Relaxed structures from a DFT study of GeH4 adsorbed on bare monoclinic HfO2(-111)

They can include metastable forms and reference structures, such as a clean host or a free molecule. Learned potentials proposed many of the starting structures, and made any amorphous part.

A slab (GeH4Hf36O72), relaxed in r2SCAN+rVV10 with the first 36 atoms held:
113
Lattice="11.8704 0 0 -4.9449 11.0328 0 0 0 26" pbc="T T F"
O 7.925 3.174 5
O 2.319 6.852 5
O -3.286 10.529 5
O 10.59 0.415 5.448
O 4.985 4.093 5.448
O -0.62 7.771 5.448
O 4.385 0.5 5.553
O -1.22 4.177 5.553
O 5.045 7.855 5.553
O 8.164 0.628 5.949
Hf 9.442 2.306 5.904
O 2.559 4.306 5.949
Hf 3.837 5.984 5.904
O -3.046 7.983 5.949
Hf -1.768 9.662 5.904
O 1.771 1.988 6.135
O 8.036 5.665 6.135
O 2.431 9.343 6.135
Hf 3.791 2.556 6.16
Hf -1.815 6.234 6.16
Hf 4.451 9.911 6.16
Hf 6.25 0.095 6.445
Hf 0.579 0.316 6.425
Hf 0.645 3.773 6.445
Hf 6.844 3.994 6.425
Hf 6.91 7.45 6.445
Hf 1.239 7.671 6.425
O 5.826 2.099 6.943
O 0.221 5.776 6.943
O 6.486 9.454 6.943
O -0.571 2.208 7.154
O 5.695 5.886 7.154
O 0.089 9.564 7.154
O 8.513 3.061 7.492
O 2.908 6.738 7.492
O -2.697 10.416 7.492
O 3.736 2.894 8.133
O -1.868 6.569 8.131
O 4.398 10.25 8.13
O 6.635 0.183 8.496
O 1.034 3.858 8.498
O 7.297 7.536 8.496
O 0.227 0.263 8.734
O 6.49 3.941 8.733
O 0.885 7.616 8.734
Hf 5.482 2.026 9.038
Hf -0.117 5.699 9.032
Hf 6.146 9.378 9.032
O 4.213 0.429 9.198
O -1.39 4.108 9.196
O 4.873 7.787 9.192
Hf -0.285 2.241 9.274
Hf 5.978 5.917 9.274
Hf 0.373 9.595 9.272
Hf 8.539 3.539 9.5
Hf 2.934 7.218 9.498
Hf -2.672 10.893 9.5
O 9.645 1.671 9.578
O 4.038 5.35 9.581
O -1.569 9.024 9.574
Hf 8.371 0.078 9.739
Hf -2.839 7.431 9.741
Hf 2.774 3.751 9.753
O 1.761 1.839 10.049
O 8.026 5.516 10.043
O 2.421 9.197 10.036
O 7.223 1.919 10.275
O 1.616 5.593 10.28
O -3.992 9.271 10.277
O -1.089 6.56 10.645
O 5.175 10.238 10.645
O 4.514 2.881 10.652
O -0.261 2.723 11.283
O 6.007 6.409 11.279
O 0.398 10.069 11.281
O 8.828 3.571 11.62
O 3.212 7.26 11.614
O -2.39 10.917 11.615
O 8.031 0.004 11.829
O 2.434 3.682 11.85
O -3.178 7.358 11.832
Hf 1.408 1.782 12.346
Hf 7.607 2.007 12.325
Hf 7.672 5.463 12.345
Hf 1.999 5.692 12.326
Hf 2.068 9.143 12.346
Hf -3.604 9.36 12.329
O 0.215 0.115 12.634
Hf 4.463 3.216 12.647
O 6.482 3.792 12.611
Hf -1.145 6.9 12.615
O 0.873 7.472 12.639
Hf 5.121 10.58 12.614
O 5.694 1.471 12.827
O 0.088 5.154 12.838
O 6.355 8.833 12.841
Hf -1.189 3.474 12.871
Hf 5.071 7.155 12.866
Hf -0.533 10.823 12.868
O 9.471 1.602 13.225
O 3.858 5.315 13.224
O -1.741 8.956 13.228
O 3.26 1.657 13.322
O -2.341 5.363 13.329
O 3.926 9.043 13.327
O 0.33 2.603 13.777
O 6.583 6.273 13.774
O 0.987 9.959 13.774
H 4.988 3.337 14.908
H 2.584 3.744 15.457
Ge 4.002 3.829 15.991
H 4.407 5.244 16.352
H 4.196 2.874 17.16

A slab (GeH4Hf36O72), relaxed in r2SCAN+rVV10 with the first 36 atoms held:
113
Lattice="11.8704 0 0 -4.9449 11.0328 0 0 0 26" pbc="T T F"
O 7.925 3.174 5
O 2.319 6.852 5
O -3.286 10.529 5
O 10.59 0.415 5.448
O 4.985 4.093 5.448
O -0.62 7.771 5.448
O 4.385 0.5 5.553
O -1.22 4.177 5.553
O 5.045 7.855 5.553
O 8.164 0.628 5.949
Hf 9.442 2.306 5.904
O 2.559 4.306 5.949
Hf 3.837 5.984 5.904
O -3.046 7.983 5.949
Hf -1.768 9.662 5.904
O 1.771 1.988 6.135
O 8.036 5.665 6.135
O 2.431 9.343 6.135
Hf 3.791 2.556 6.16
Hf -1.815 6.234 6.16
Hf 4.451 9.911 6.16
Hf 6.25 0.095 6.445
Hf 0.579 0.316 6.425
Hf 0.645 3.773 6.445
Hf 6.844 3.994 6.425
Hf 6.91 7.45 6.445
Hf 1.239 7.671 6.425
O 5.826 2.099 6.943
O 0.221 5.776 6.943
O 6.486 9.454 6.943
O -0.571 2.208 7.154
O 5.695 5.886 7.154
O 0.089 9.564 7.154
O 8.513 3.061 7.492
O 2.908 6.738 7.492
O -2.697 10.416 7.492
O 3.737 2.898 8.129
O -1.867 6.571 8.131
O 4.398 10.253 8.131
O 6.637 0.181 8.497
O 1.032 3.86 8.496
O 7.298 7.537 8.496
O 0.226 0.263 8.734
O 6.49 3.941 8.735
O 0.886 7.619 8.733
Hf 5.485 2.026 9.037
Hf -0.118 5.7 9.032
Hf 6.146 9.379 9.032
O 4.214 0.429 9.191
O -1.392 4.109 9.195
O 4.871 7.787 9.183
Hf -0.285 2.241 9.273
Hf 5.978 5.919 9.274
Hf 0.374 9.596 9.272
Hf 8.539 3.536 9.502
Hf 2.935 7.22 9.499
Hf -2.671 10.895 9.499
O 9.647 1.67 9.58
O 4.042 5.35 9.589
O -1.567 9.025 9.577
Hf 8.371 0.08 9.743
Hf 2.769 3.753 9.743
Hf -2.838 7.435 9.739
O 1.762 1.839 10.041
O 8.028 5.515 10.042
O 2.422 9.197 10.043
O 7.225 1.918 10.277
O 1.617 5.598 10.278
O -3.99 9.273 10.278
O 4.498 2.869 10.641
O -1.088 6.561 10.645
O 5.173 10.233 10.647
O -0.251 2.732 11.279
O 6.019 6.443 11.272
O 0.401 10.077 11.281
O 8.838 3.569 11.624
O 3.22 7.256 11.619
O -2.384 10.924 11.616
O 8.03 0.011 11.835
O 2.43 3.685 11.838
O -3.173 7.362 11.831
Hf 1.413 1.786 12.345
Hf 7.612 2.013 12.337
Hf 7.679 5.466 12.328
Hf 2.004 5.691 12.327
Hf 2.071 9.147 12.349
Hf -3.6 9.362 12.329
O 6.465 3.808 12.509
O 0.219 0.117 12.623
Hf 4.457 3.232 12.622
Hf -1.141 6.902 12.614
O 0.878 7.476 12.638
Hf 5.127 10.583 12.615
O 5.694 1.482 12.827
O 0.093 5.159 12.839
Hf -1.182 3.476 12.868
Hf 5.08 7.156 12.867
O 6.365 8.834 12.863
Hf -0.532 10.832 12.865
O 9.495 1.595 13.213
O 3.865 5.295 13.221
O -1.737 8.962 13.227
O 3.266 1.675 13.325
O -2.338 5.365 13.325
O 3.929 9.045 13.327
O 0.334 2.603 13.774
O 6.584 6.25 13.768
O 0.989 9.97 13.776
H 7.444 2.545 14.87
H 5.115 3.433 14.951
Ge 6.155 2.589 15.702
H 5.635 1.184 15.921
H 6.455 3.31 17.007

A slab (GeH4Hf36O72), relaxed in r2SCAN+rVV10 with the first 36 atoms held:
113
Lattice="11.8704 0 0 -4.9449 11.0328 0 0 0 26" pbc="T T F"
O 7.925 3.174 5
O 2.319 6.852 5
O -3.286 10.529 5
O 10.59 0.415 5.448
O 4.985 4.093 5.448
O -0.62 7.771 5.448
O 4.385 0.5 5.553
O -1.22 4.177 5.553
O 5.045 7.855 5.553
O 8.164 0.628 5.949
Hf 9.442 2.306 5.904
O 2.559 4.306 5.949
Hf 3.837 5.984 5.904
O -3.046 7.983 5.949
Hf -1.768 9.662 5.904
O 1.771 1.988 6.135
O 8.036 5.665 6.135
O 2.431 9.343 6.135
Hf 3.791 2.556 6.16
Hf -1.815 6.234 6.16
Hf 4.451 9.911 6.16
Hf 6.25 0.095 6.445
Hf 0.579 0.316 6.425
Hf 0.645 3.773 6.445
Hf 6.844 3.994 6.425
Hf 6.91 7.45 6.445
Hf 1.239 7.671 6.425
O 5.826 2.099 6.943
O 0.221 5.776 6.943
O 6.486 9.454 6.943
O -0.571 2.208 7.154
O 5.695 5.886 7.154
O 0.089 9.564 7.154
O 8.513 3.061 7.492
O 2.908 6.738 7.492
O -2.697 10.416 7.492
O 3.735 2.893 8.132
O -1.871 6.565 8.129
O 4.395 10.242 8.132
O 6.636 0.179 8.497
O 1.031 3.857 8.498
O 7.293 7.537 8.495
O 0.227 0.262 8.733
O 6.49 3.938 8.733
O 0.886 7.617 8.732
Hf 5.485 2.023 9.031
Hf -0.116 5.7 9.035
Hf 6.144 9.377 9.033
O 4.216 0.43 9.204
O -1.386 4.106 9.215
O 4.874 7.784 9.209
Hf -0.287 2.235 9.275
Hf 5.979 5.915 9.274
Hf 0.373 9.592 9.274
Hf 8.539 3.535 9.499
Hf 2.931 7.209 9.504
Hf -2.672 10.895 9.499
O 9.638 1.667 9.565
O 4.04 5.346 9.577
O -1.571 9.029 9.568
Hf 8.371 0.073 9.743
Hf 2.763 3.757 9.749
Hf -2.841 7.434 9.737
O 1.764 1.84 10.046
O 8.03 5.513 10.04
O 2.422 9.187 10.046
O 7.221 1.916 10.279
O 1.618 5.596 10.283
O -3.991 9.274 10.278
O 4.516 2.886 10.642
O -1.092 6.584 10.627
O 5.182 10.247 10.646
O -0.278 2.659 11.29
O 6.014 6.393 11.28
O 0.393 10.054 11.287
O 8.823 3.564 11.621
O 3.205 7.239 11.634
O -2.394 10.925 11.619
O 2.423 3.677 11.843
O -3.177 7.354 11.83
O 3.084 11.026 11.832
Hf 7.609 1.997 12.331
Hf -3.602 9.36 12.331
Hf 1.407 1.779 12.355
Hf 7.676 5.457 12.352
Hf 2.003 5.679 12.361
Hf 2.066 9.13 12.354
Hf 4.47 3.213 12.61
O 6.49 3.782 12.647
Hf -1.15 6.889 12.598
Hf 5.123 10.572 12.618
O 0.222 0.109 12.679
O 0.05 5.13 12.706
O 0.869 7.457 12.662
O 5.696 1.463 12.826
O 6.354 8.824 12.82
Hf -1.197 3.466 12.86
Hf 5.082 7.144 12.864
Hf -0.533 10.818 12.873
O 9.468 1.59 13.231
O 3.923 5.262 13.187
O -1.743 8.959 13.226
O 3.269 1.673 13.33
O -2.341 5.36 13.339
O 3.928 9.034 13.329
O 0.339 2.636 13.781
O 6.599 6.283 13.776
O 0.987 9.954 13.779
H 1.626 5.687 14.683
H 2.753 3.552 15.331
Ge 2.321 4.918 15.826
H 3.499 5.764 16.277
H 1.272 4.8 16.921
